Relaxed structures: Pt6AuSb

In Pt6AuSb, every Sb atom was replaced by Mn, As or Bi. Each began in the structure of Pt6AuSb, and the atoms and the lattice relaxed within its symmetry.

Pt6AuSb (Fm-3m), relaxed in SCAN (VASP):
{"group": "Fm-3m", "cell": {"a": 7.95}, "sites": [["Au", "4a", 0, 0, 0], ["Pt", "24d", 0, 0.25, 0.25], ["Sb", "4b", 0, 0, 0.5]]}

Pt6AuSb (Fm-3m), relaxed in SCAN+rVV10 (VASP):
{"group": "Fm-3m", "cell": {"a": 7.936}, "sites": [["Au", "4a", 0, 0, 0], ["Pt", "24d", 0, 0.25, 0.25], ["Sb", "4b", 0, 0, 0.5]]}

Pt6AuSb (Fm-3m), relaxed in HISS (our DFT code):
{"group": "Fm-3m", "cell": {"a": 7.976}, "sites": [["Au", "4a", 0, 0, 0], ["Pt", "24d", 0, 0.25, 0.25], ["Sb", "4b", 0, 0, 0.5]]}

Pt6AuMn (Fm-3m), spin-polarized, not the ground state, relaxed in PBEsol (our DFT code):
{"group": "Fm-3m", "cell": {"a": 7.844}, "sites": [["Au", "4a", 0, 0, 0], ["Mn", "4b", 0, 0, 0.5], ["Pt", "24d", 0, 0.25, 0.25]]}

Pt6AuMn (Fm-3m), spin-polarized, not the ground state, relaxed in SCAN (VASP):
{"group": "Fm-3m", "cell": {"a": 7.819}, "sites": [["Au", "4a", 0, 0, 0], ["Mn", "4b", 0, 0, 0.5], ["Pt", "24d", 0, 0.25, 0.25]]}

Pt6AuMn (Fm-3m), spin-polarized, not the ground state, relaxed in SCAN+rVV10 (VASP):
{"group": "Fm-3m", "cell": {"a": 7.807}, "sites": [["Au", "4a", 0, 0, 0], ["Mn", "4b", 0, 0, 0.5], ["Pt", "24d", 0, 0.25, 0.25]]}

Pt6AuMn (Fm-3m), spin-polarized, not the ground state, relaxed in HSE06 (our DFT code):
{"group": "Fm-3m", "cell": {"a": 7.913}, "sites": [["Au", "4a", 0, 0, 0], ["Mn", "4b", 0, 0, 0.5], ["Pt", "24d", 0, 0.25, 0.25]]}

Pt6AuMn (Fm-3m), spin-polarized, not the ground state, relaxed in HISS (our DFT code) (doubtful):
{"group": "Fm-3m", "cell": {"a": 7.904}, "sites": [["Au", "4a", 0, 0, 0], ["Mn", "4b", 0, 0, 0.5], ["Pt", "24d", 0, 0.25, 0.25]]}

Pt6AuAs (Fm-3m), unstable to distortion according to a learned potential, relaxed in PBEsol (our DFT code):
{"group": "Fm-3m", "cell": {"a": 7.902}, "sites": [["As", "4b", 0, 0, 0.5], ["Au", "4a", 0, 0, 0], ["Pt", "24d", 0, 0.25, 0.25]]}

Pt6AuAs (Fm-3m), unstable to distortion according to a learned potential, relaxed in SCAN (VASP):
{"group": "Fm-3m", "cell": {"a": 7.871}, "sites": [["As", "4b", 0, 0, 0.5], ["Au", "4a", 0, 0, 0], ["Pt", "24d", 0, 0.25, 0.25]]}

Pt6AuAs (Fm-3m), unstable to distortion according to a learned potential, relaxed in SCAN+rVV10 (VASP):
{"group": "Fm-3m", "cell": {"a": 7.858}, "sites": [["As", "4b", 0, 0, 0.5], ["Au", "4a", 0, 0, 0], ["Pt", "24d", 0, 0.25, 0.25]]}

Pt6AuAs (Fm-3m), unstable to distortion according to a learned potential, relaxed in HSE06 (our DFT code):
{"group": "Fm-3m", "cell": {"a": 7.925}, "sites": [["As", "4b", 0, 0, 0.5], ["Au", "4a", 0, 0, 0], ["Pt", "24d", 0, 0.25, 0.25]]}

Pt6AuAs (Fm-3m), unstable to distortion according to a learned potential, relaxed in HISS (our DFT code):
{"group": "Fm-3m", "cell": {"a": 7.901}, "sites": [["As", "4b", 0, 0, 0.5], ["Au", "4a", 0, 0, 0], ["Pt", "24d", 0, 0.25, 0.25]]}

Pt6AuBi (Fm-3m), relaxed in PBEsol (our DFT code):
{"group": "Fm-3m", "cell": {"a": 8.053}, "sites": [["Au", "4a", 0, 0, 0], ["Bi", "4b", 0, 0, 0.5], ["Pt", "24d", 0, 0.25, 0.25]]}

Pt6AuBi (Fm-3m), relaxed in SCAN (VASP):
{"group": "Fm-3m", "cell": {"a": 8.034}, "sites": [["Au", "4a", 0, 0, 0], ["Bi", "4b", 0, 0, 0.5], ["Pt", "24d", 0, 0.25, 0.25]]}

Pt6AuBi (Fm-3m), relaxed in SCAN+rVV10 (VASP):
{"group": "Fm-3m", "cell": {"a": 8.017}, "sites": [["Au", "4a", 0, 0, 0], ["Bi", "4b", 0, 0, 0.5], ["Pt", "24d", 0, 0.25, 0.25]]}

Pt6AuBi (Fm-3m), relaxed in HSE06 (our DFT code):
{"group": "Fm-3m", "cell": {"a": 8.077}, "sites": [["Au", "4a", 0, 0, 0], ["Bi", "4b", 0, 0, 0.5], ["Pt", "24d", 0, 0.25, 0.25]]}

Pt6AuBi (Fm-3m), relaxed in HISS (our DFT code):
{"group": "Fm-3m", "cell": {"a": 8.051}, "sites": [["Au", "4a", 0, 0, 0], ["Bi", "4b", 0, 0, 0.5], ["Pt", "24d", 0, 0.25, 0.25]]}

Pt6AuAs (Fm-3m), held on the lattice of Pt6AuSb, relaxed in r2SCAN (our DFT code):
{"group": "Fm-3m", "cell": {"a": 8.028}, "sites": [["As", "4b", 0, 0, 0.5], ["Au", "4a", 0, 0, 0], ["Pt", "24d", 0, 0.25, 0.25]]}

Pt6AuAs (Fm-3m), held on the lattice of Pt6AuSb, relaxed in PBEsol (our DFT code):
{"group": "Fm-3m", "cell": {"a": 7.981}, "sites": [["As", "4b", 0, 0, 0.5], ["Au", "4a", 0, 0, 0], ["Pt", "24d", 0, 0.25, 0.25]]}

Pt6AuAs (Fm-3m), held on the lattice of Pt6AuSb, relaxed in SCAN (VASP):
{"group": "Fm-3m", "cell": {"a": 7.95}, "sites": [["As", "4b", 0, 0, 0.5], ["Au", "4a", 0, 0, 0], ["Pt", "24d", 0, 0.25, 0.25]]}

Pt6AuAs (Fm-3m), held on the lattice of Pt6AuSb, relaxed in SCAN+rVV10 (VASP):
{"group": "Fm-3m", "cell": {"a": 7.936}, "sites": [["As", "4b", 0, 0, 0.5], ["Au", "4a", 0, 0, 0], ["Pt", "24d", 0, 0.25, 0.25]]}

Pt6AuAs (Fm-3m), held on the lattice of Pt6AuSb, relaxed in HSE06 (our DFT code):
{"group": "Fm-3m", "cell": {"a": 8.002}, "sites": [["As", "4b", 0, 0, 0.5], ["Au", "4a", 0, 0, 0], ["Pt", "24d", 0, 0.25, 0.25]]}

Pt6AuAs (Fm-3m), held on the lattice of Pt6AuSb, relaxed in HISS (our DFT code):
{"group": "Fm-3m", "cell": {"a": 7.976}, "sites": [["As", "4b", 0, 0, 0.5], ["Au", "4a", 0, 0, 0], ["Pt", "24d", 0, 0.25, 0.25]]}
